Relaxed structures from a DFT study of the aqueous cleavage of the Ge-H bond of Ge(GeH3)2(OH)-H (a cluster model of germanium) by HF2⁻; 3 further explicit waters

They can include metastable forms and fragments. Learned potentials proposed many of the starting structures.

The reactants' complex (2 F, 3 Ge, 15 H and 4 O atoms, charge -1, singlet), relaxed in B3LYP-D4 in a continuum of water:
24
pbc="F F F"
O 0.29 -0.491 1.431
Ge 1.418 0.961 1.337
Ge 0.404 2.79 2.598
Ge 1.805 1.488 -1.017
H 2.692 0.416 2.019
F -2.714 -1.109 -1.232
F -2.213 0.17 0.607
O -0.462 -1.133 -2.692
O 0.81 -2.377 -0.513
O -1.772 -3.54 -0.331
H -0.622 -0.242 1.16
H 1.372 3.989 2.658
H -0.899 3.243 1.91
H 0.073 2.345 4.038
H 2.657 2.769 -1.137
H 0.456 1.732 -1.726
H 2.537 0.339 -1.739
H -2.461 -0.425 -0.262
H -0.168 -0.215 -2.795
H -1.321 -1.07 -2.209
H 0.484 -1.919 -1.32
H 0.678 -1.713 0.206
H -0.826 -3.276 -0.333
H -2.219 -2.732 -0.659

The products' complex (2 F, 3 Ge, 15 H and 4 O atoms, charge -1, singlet), relaxed in B3LYP-D4 in a continuum of water:
24
pbc="F F F"
O 1.676 -0.386 -0.199
Ge 0.519 0.021 1.119
Ge 1.823 0.972 2.955
Ge -1.552 1.03 0.28
H -3.378 -1.823 1.937
F 0.013 -1.648 1.693
F 0.472 -1.409 -2.216
O 1.944 1.987 -1.786
O -0.937 -2.998 -0.667
O -0.153 0.851 -3.292
H 1.215 -0.798 -0.995
H 0.907 1.131 4.181
H 2.352 2.348 2.514
H 2.995 0.032 3.284
H -2.177 0.134 -0.801
H -2.527 1.197 1.459
H -1.205 2.409 -0.306
H 2.006 1.237 -1.159
H 1.199 1.712 -2.367
H -3.097 -1.99 1.25
H -0.695 -2.663 0.214
H -0.427 -2.412 -1.286
H 0.035 -0.048 -2.892
H -1.009 1.114 -2.921

An intermediate (2 F, 3 Ge, 15 H and 4 O atoms, charge -1, singlet), relaxed in B3LYP-D4 in a continuum of water:
24
pbc="F F F"
O 1.229 -0.688 -2.939
Ge 0.235 0.093 -1.401
Ge 0.816 -1.592 0.262
Ge 1.333 2.263 -1.355
H -1.098 -0.059 -2.15
F -1.055 0.997 0.181
F 0.571 -2.877 -3.584
O -0.039 1.653 2.5
O -2.007 0.001 3.682
O -2.812 -0.729 1.069
H 2.187 -0.685 -2.784
H 1.199 -0.931 1.601
H 2.018 -2.428 -0.229
H -0.363 -2.555 0.52
H 1.918 2.522 0.048
H 2.484 2.33 -2.383
H 0.327 3.388 -1.674
H 0.875 -1.905 -3.29
H -0.383 1.427 1.594
H 0.81 1.191 2.555
H -1.283 0.597 3.39
H -2.368 -0.334 2.832
H -2.433 -1.598 0.867
H -2.16 -0.082 0.688
